Relaxed structures: amorphous Hf83Al11La6 oxide

A learned potential made each cell by melting and quenching, and DFT then relaxed it at 0 K.

A cell of the glass, with its volume free (Al4Hf28La2O65), relaxed in r2SCAN+rVV10:
99
Lattice="10.6391 0 0 0 10.6391 0 0 0 10.6391" pbc="T T T"
O 1.817 0.199 0.131
O 0.348 8.102 0.213
O 0.511 5.501 0.344
O 7.264 9.41 0.305
O 8.698 4.032 0.544
La 4.883 7.861 0.59
Hf 4.618 1.756 0.813
O 3.994 5.456 0.925
O 6.348 5.925 0.889
Hf 2.21 4.344 0.966
O 9.826 1.486 1.102
Hf 7.912 2.285 1.198
O 8.872 7.37 1.453
O 6.367 1.031 1.711
Hf 8.058 5.535 1.778
Hf 0.21 6.921 1.838
O 2.81 8.344 1.757
Al 7.076 10.039 1.97
O 4.019 3.345 2.219
Hf 2.135 10.202 2.201
O 1.025 3.262 2.324
O 3.569 0.924 2.418
O 6.912 3.753 2.507
O 5.904 8.902 2.54
Hf 5.237 5.021 2.558
O 1.87 5.776 2.564
Al 10.45 1.961 2.855
O 8.521 10.2 2.878
O 0.519 0.331 3.073
O 8.728 2.338 3.074
O 9.749 5.634 3.149
O 4.555 6.819 3.162
O 0.627 8.326 3.195
O 7.005 6.138 3.456
Hf 2.735 7.539 3.699
Hf 4.019 2.493 4.1
Al 7.408 2.887 4.134
Hf 1.02 4.479 4.079
O 2.74 9.523 4.103
Hf 9.864 9.493 4.118
Hf 6.096 7.935 4.29
O 4.988 4.304 4.442
O 8.159 8.162 4.504
O 5.933 1.927 4.561
O 0.123 2.611 4.614
O 2.607 3.663 4.926
Hf 8.477 6.159 5.028
O 1.814 6.275 5.041
O 7.97 4.197 5.188
O 5.833 9.818 5.167
O 4.133 7.81 5.329
O 3.319 1.074 5.437
O 8.237 1.789 5.576
O 10.333 5.033 5.57
O 10.479 0.067 5.682
O 10.321 8.242 5.803
Hf 3.868 9.731 5.844
Hf 6.656 0.766 6.15
O 6.471 6.609 6.072
Hf 9.526 3.202 6.211
La 4.093 5.582 6.227
Hf 1.467 1.139 6.406
Hf 0.472 6.626 6.697
O 0.829 2.955 7.029
O 8.87 6.325 7.004
O 2.291 9.875 7.103
O 7.972 10.288 7.234
Hf 9.89 9.64 7.408
O 2.292 6.922 7.515
O 4.941 10.054 7.679
O 6.311 1.63 7.906
O 3.955 4.058 7.928
O 0.254 0.621 8.053
Hf 7.119 6.47 8.056
O 2.646 1.532 8.201
O 8.858 3.301 8.205
O 0.556 5.215 8.269
O 10.607 7.932 8.38
Hf 2.115 3.472 8.54
O 6.601 4.515 8.526
O 7.431 8.356 8.739
Al 7.145 2.85 8.884
Hf 3.294 10.342 8.896
O 5.202 6.576 8.992
Hf 6.923 10.414 9.101
Hf 1.638 7.07 9.407
Hf 9.813 4.553 9.542
O 9.384 10.044 9.51
O 8.639 6.223 9.64
Hf 4.821 4.731 9.691
O 2.612 5.24 9.696
O 3.035 8.483 9.661
O 7.857 1.466 9.886
O 0.613 2.988 9.929
Hf 0.103 0.952 10.075
O 4.88 0.156 10.184
Hf 8.964 8.183 10.212
O 3.291 2.97 10.405
O 5.974 3.071 10.531

A cell of the glass, with its volume free (Al4Hf29La2O67), relaxed in r2SCAN+rVV10:
102
Lattice="10.7997 0 0 0 10.7997 0 0 0 10.7997" pbc="T T T"
O 7.576 4.31 0.125
O 1.218 9.803 0.089
Hf 2.654 0.429 0.264
Al 5.664 1.183 0.597
O 4.581 10.586 0.943
O 7.246 0.216 1.005
Al 2.791 7.305 0.968
Hf 8.068 2.562 1.18
O 10.464 4.325 1.156
O 4.511 8.015 1.184
O 0.898 6.894 1.264
La 5.474 5.419 1.412
O 9.35 8.219 1.447
Hf 8.944 5.927 1.491
O 3.173 5.742 1.723
O 6.122 2.418 1.874
Hf 0.421 8.918 1.877
Hf 7.43 8.971 1.909
O 2.389 8.654 2.066
O 2.424 0.478 2.241
O 7.258 6.867 2.181
Hf 1.339 5.199 2.316
O 3.675 3.04 2.428
O 8.179 4.22 2.549
Hf 3.967 9.678 2.687
O 9.201 1.921 2.805
O 5.826 9.141 3.125
O 10.22 5.72 3.199
O 0.837 3.286 3.269
O 0.107 10.429 3.296
Hf 2.389 2.041 3.542
O 8.044 10.109 3.497
O 4.646 0.602 3.772
Hf 5.286 2.782 3.755
Hf 9.664 3.707 3.768
O 0.536 8.071 3.793
O 5.798 4.687 3.87
Hf 9.389 0.533 4.23
O 1.753 5.633 4.306
O 3.204 9.002 4.575
Hf 6.179 10.35 4.773
O 1.889 0.801 5.047
O 6.63 1.759 4.976
O 3.586 3.178 4.987
Hf 1.269 9.584 4.992
Hf 10.677 6.641 5.074
O 8.792 7.576 5.288
O 9.342 2.354 5.442
O 9.399 4.926 5.447
La 6.703 6.204 5.395
O 5.909 8.382 5.523
Hf 2.683 4.76 5.858
O 7.97 10.626 5.893
O 10.5 10.72 5.935
O 4.229 6.256 6.141
O 1.21 3.162 6.238
O 0.259 8.299 6.304
Hf 4.033 8.453 6.382
Hf 9.167 9.058 6.54
O 4.989 10.493 6.502
O 0.79 5.638 6.722
Hf 7.703 1.766 6.753
O 2.373 9.955 6.942
Hf 1.331 1.159 6.98
Hf 10.282 3.918 7.028
O 2.499 7.487 7.583
O 8.338 3.446 7.732
O 6.322 5.252 7.684
O 5.977 2.176 7.805
O 2.985 1.845 7.985
O 3.012 4.76 7.971
O 8.33 8.306 8.086
Hf 4.674 0.625 8.196
O 4.989 8.096 8.172
O 8.425 0.699 8.333
O 10.766 2.251 8.294
Hf 4.676 6.074 8.398
O 0.539 10.695 8.484
O 10.533 4.819 8.83
Hf 1.377 6.126 8.757
Hf 1.758 9.08 8.78
Hf 6.826 3.761 9.096
O 0.194 7.764 9.115
Al 9.992 0.784 9.235
O 6.018 10.471 9.345
O 3.462 10.068 9.434
Hf 3.184 3.265 9.482
O 4.906 4.248 9.74
Hf 9.09 8.169 9.881
Al 7.618 0.15 9.963
O 2.728 7.348 9.982
O 5.528 6.627 10.123
Hf 5.182 8.647 10.147
O 6.942 1.961 10.237
O 1.865 4.648 10.236
O 9.275 10.209 10.203
O 4.278 1.707 10.27
Hf 0.128 3.446 10.253
O 8.997 6.318 10.407
O 1.699 2.13 10.533
O 9.584 1.972 10.625
O 7.153 8.669 10.708

A cell of the glass, with its volume free (Al4Hf29La2O67), relaxed in r2SCAN+rVV10:
102
Lattice="10.8202 0 0 0 10.8202 0 0 0 10.8202" pbc="T T T"
O 6.971 0.895 0.234
Hf 9.673 3.864 0.347
Hf 2.078 4.331 0.281
La 4.29 7.428 0.52
O 8.906 10.056 0.539
O 7.554 3.419 0.566
Hf 5.747 4.384 0.571
Hf 8.081 6.779 0.598
O 1.122 0.168 0.742
O 2.496 8.858 0.653
Al 3.112 10.523 0.714
O 3.887 5.077 0.933
Al 10.141 0.624 1.043
O 2.602 2.523 1.075
O 6.912 8.457 1.189
O 0.484 4.756 1.404
Hf 0.609 8.904 1.434
O 9.478 2.145 1.654
O 8.906 5.257 1.735
O 6.403 5.959 1.91
O 9.433 7.746 1.992
O 4.018 0.25 2.13
Hf 7.405 2.017 2.088
O 5.494 2.915 2.178
O 1.164 7.235 2.413
O 10.099 10.41 2.55
Hf 3.646 2.22 2.701
Hf 8.244 9.356 2.676
O 6.948 0.181 2.838
Hf 10.446 5.949 2.845
O 4.165 7.559 2.873
O 1.647 9.638 3.122
Hf 5.924 6.756 3.658
O 6.563 8.695 3.838
Hf 5.127 10.38 3.815
O 7.968 2.627 3.929
O 10.715 4.279 3.92
Hf 2.456 7.971 3.944
O 0.733 1.455 4.002
O 2.866 3.392 4.164
O 3.883 1.078 4.441
O 2.116 6.044 4.511
O 9.25 9.094 4.475
Hf 0.238 10.343 4.474
Hf 9.972 2.563 4.648
O 4.991 5.222 4.56
O 7.567 6.279 4.745
Al 3.364 4.87 4.945
O 10.274 6.541 4.936
O 4.046 9.048 4.981
O 1.128 8.61 5.384
O 6.053 -0.001 5.611
O 9.468 0.698 5.587
La 6.617 3.783 5.637
Hf 8.7 7.566 5.735
Hf 2.386 1.936 5.756
Hf 0.634 5.052 5.751
O 1.553 0.131 5.993
O 0.696 3.038 6.02
O 9.113 3.915 6.073
O 4.375 2.839 6.533
Hf 7.817 0.249 6.606
O 2.646 4.888 6.568
O 5.618 7.16 6.608
Hf 5.333 9.071 6.627
O 7.51 9.019 6.674
Hf 1.583 9.318 7.227
O 7.339 2.082 7.272
O 8.699 6.652 7.601
O 6.921 4.902 7.718
O 0.08 5.266 7.689
O 10.311 8.66 7.711
O 3.571 9.625 7.708
O 1.744 7.382 7.838
O 2.296 1.82 7.876
Hf 8.922 4.587 7.904
Hf 4.145 2.424 8.414
Hf 2.881 5.776 8.369
Hf 6.608 6.862 8.387
O 5.441 0.814 8.634
O 5.822 8.984 8.704
O 0.808 10.519 8.651
O 8.046 10.794 8.703
Hf 10.75 6.947 8.875
O 4.523 6.587 8.983
Al 4.405 10.28 9.133
O 8.878 3.168 9.294
O 3.101 3.962 9.291
Hf 7.217 2 9.376
Hf 9.799 9.874 9.353
Hf 1.283 1.373 9.676
O 5.6 3.22 9.707
O 8.071 8.104 9.704
O 3.193 0.593 9.967
O 9.434 5.682 10.018
O 1.629 6.047 9.969
O 10.117 0.97 10.087
O 0.585 3.227 10.168
O 6.574 5.949 10.282
O 10.785 8.356 10.367
Hf 6.905 9.75 10.41
O 4.822 9.758 10.803

A cell of the glass, with its volume free (Al4Hf29La2O67), relaxed in r2SCAN+rVV10:
102
Lattice="10.6967 0 0 0 10.6967 0 0 0 10.6967" pbc="T T T"
O 4.168 0.138 0.21
O 3.548 2.5 0.341
Hf 10.276 4.561 0.273
O 7.44 0.878 0.37
O 0.734 2.865 0.439
Hf 0.181 9.087 0.575
O 10.181 0.477 0.749
Hf 5.337 6.084 0.682
Hf 7.36 2.846 1.033
Hf 2.776 4.028 1.265
O 4.573 7.979 1.363
O 8.851 9.228 1.377
O 1.17 5.334 1.514
Al 8.532 0.27 1.732
O 8.922 4.733 1.692
Hf 3.721 1.048 1.917
La 8.508 7.092 1.962
O 1.805 0.2 2.071
O 5.575 1.961 2.068
O 8.853 2.11 2.227
O 4.444 4.821 2.175
Hf 0.313 1.568 2.277
O 0.541 8.224 2.379
O 6.243 6.66 2.55
O 2.561 2.658 2.796
O 7.003 3.721 2.968
O 7.336 0.192 3.136
O 0.116 3.382 3.124
Hf 1.313 6.547 3.139
O 4.316 10.353 3.242
O 9.983 0.124 3.364
Hf 4.858 8.433 3.382
O 3.022 7.691 3.529
Hf 8.962 3.999 3.85
Hf 5.673 5.035 3.799
Hf 6.353 1.834 3.944
O 10.152 5.961 3.86
O 8.401 7.829 4.304
La 1.549 9.814 4.339
O 2.458 5.261 4.372
Hf 1.587 3.432 4.528
Hf 8.46 9.861 4.472
O 4.937 3.395 4.767
O 7.492 5.432 4.838
O 6.314 9.047 4.826
O 1.58 1.44 4.942
O 5.048 6.728 4.871
O 7.967 2.498 5.007
O 1.242 7.41 5.178
O 10.401 3.801 5.406
O 10.17 9.245 5.496
Hf 9.997 7.203 5.587
O 5.836 1.052 5.729
Hf 3.152 6.961 5.74
O 3.62 9.023 5.674
Hf 6.886 7.258 5.798
O 8.261 0.018 6.248
O 2.021 3.409 6.55
Hf 4.982 10.14 6.717
Al 1.717 1.472 6.768
Hf 4.332 3.318 6.767
O 3.944 5.335 6.825
O 8.437 7.956 6.894
O 1.241 10.438 6.885
Hf 7.528 1.78 7.008
O 3.552 1.379 7.099
O 10.142 5.892 7.058
Hf 10.659 3.987 7.324
O 5.844 8.415 7.259
O 8.704 3.408 7.55
O 6.178 3.273 7.598
Hf 9.527 9.707 7.567
O 6.883 6.024 7.718
O 2.627 7.357 7.723
O 0.278 2.026 7.758
O 0.143 8.079 7.847
O 6.116 0.637 8.279
Hf 1.798 9.249 8.36
O 3.781 9.887 8.451
O 8.702 0.879 8.59
O 3.678 3.533 8.694
Hf 3.164 5.597 8.727
Hf 7.483 4.489 8.785
Al 10.493 6.593 8.786
Hf 6.861 7.75 8.924
O 1.111 5.222 8.955
O 8.26 9.193 9.057
Hf 3.724 1.428 9.307
O 9.28 5.345 9.333
O 0.023 10.059 9.294
O 1.881 0.984 9.365
O 4.796 7.041 9.498
Al 7.247 10.651 9.546
Hf 10.495 1.442 9.651
O 6.094 9.32 10.018
O 8.985 3.022 10.275
Hf 4.177 8.906 10.342
O 2.086 8.786 10.368
O 6.374 4.194 10.534
O 10.369 7.275 10.513
O 7.152 6.676 10.624
O 3.465 5.418 10.686
